Relaxed structures: Fd-3m TiW(110) [bcc (110)] on P42/mnm ZnF2(100)

1 cell of TiW(110) on 2 of ZnF2(100), with [1-10] along [010]; the film is strained by +4.4% and −1.2% in the plane and −1.4% along its normal. The learned potential PET-MAD placed the film on the substrate, for up to three pairs of terminations. DFT then relaxed up to 6 Å on each side of the interface, with the rest of the substrate held and the rest of the film rigid, and the same atoms of each slab alone.

The interface (32 F, 12 Ti, 12 W and 16 Zn atoms), relaxed in r2SCAN+rVV10:
72
Lattice="0 4.683 0 -6.264 0 0 0 0 44.8" pbc="T T F"
F -3.135 1.725 7.038
F -0.003 1.725 7.038
Zn -4.7 2.306 8.011
Zn -1.568 2.306 8.011
F -3.133 3.37 8.887
F -0.001 3.37 8.887
F -4.697 0.973 9.501
F -1.565 0.973 9.501
Zn -6.263 0.006 10.386
Zn -3.131 0.006 10.386
F -4.696 3.748 11.29
F -1.564 3.748 11.29
F -3.132 1.41 11.824
F 0 1.41 11.824
Zn -4.698 2.341 12.731
Zn -1.566 2.341 12.731
F -3.132 3.265 13.654
F 0 3.265 13.654
F -4.698 0.924 14.149
F -1.566 0.924 14.149
Zn -3.132 0 15.072
Zn 0 0 15.072
F -4.698 3.76 15.996
F -1.566 3.76 15.996
F -3.132 1.418 16.49
F 0 1.418 16.49
Zn -4.698 2.341 17.414
Zn -1.566 2.341 17.414
F -3.132 3.265 18.337
F 0 3.265 18.337
F -4.698 0.924 18.832
F -1.566 0.924 18.832
Zn -3.132 0 19.755
Zn 0 0 19.755
F -4.697 3.799 20.72
F -1.569 3.799 20.711
F -6.262 1.492 21.092
F -3.138 1.494 21.094
Zn -4.699 2.324 22.091
Zn -1.57 2.332 22.075
F -3.132 3.133 23.143
F -0.005 3.135 23.113
F -4.706 0.713 23.308
F -1.571 0.707 23.256
Zn -3.112 0.047 24.415
Zn -0.034 4.681 24.424
F -1.498 2.429 25.348
F -4.744 2.504 25.391
Ti -0.001 1.656 26.63
W -3.104 1.53 26.727
Ti -4.676 4.007 26.709
W -1.565 4.038 26.763
W -4.684 1.609 28.849
Ti -1.57 1.639 28.863
Ti -3.117 3.983 28.874
W -0.009 3.98 28.862
Ti -4.699 3.965 31.042
Ti -6.26 1.626 31.059
W -3.14 1.629 31.076
W -1.548 3.969 31.078
W -4.691 1.62 33.253
Ti -1.552 1.62 33.252
W -6.254 3.962 33.252
Ti -3.126 3.963 33.253
Ti -6.255 1.619 35.452
W -3.118 1.62 35.49
Ti -4.691 3.962 35.451
W -1.563 3.961 35.491
W -4.704 1.613 37.525
W -6.244 3.959 37.526
Ti -1.539 1.618 37.698
Ti -3.142 3.959 37.695

The strained slab of Fd-3m TiW(110) [bcc (110)] alone (12 Ti and 12 W atoms), relaxed in r2SCAN+rVV10:
24
Lattice="0 4.683 0 -6.264 0 0 0 0 25.6" pbc="T T F"
Ti -0.052 1.644 7.283
Ti -4.656 3.985 7.282
W -3.094 1.644 7.487
W -1.613 3.985 7.487
W -4.703 1.643 9.49
Ti -1.575 1.643 9.53
Ti -3.132 3.984 9.529
W -0.004 3.984 9.49
Ti -6.257 1.643 11.703
W -3.157 1.643 11.738
Ti -4.713 3.984 11.703
W -1.549 3.985 11.738
W -4.704 1.643 13.904
Ti -1.565 1.643 13.903
Ti -3.139 3.986 13.904
W -0.003 3.985 13.903
W -3.131 1.643 16.141
Ti -0.005 1.643 16.102
Ti -4.704 3.985 16.102
W -1.577 3.984 16.141
W -4.718 1.636 18.175
W -6.258 3.982 18.177
Ti -1.552 1.641 18.349
Ti -3.155 3.982 18.345
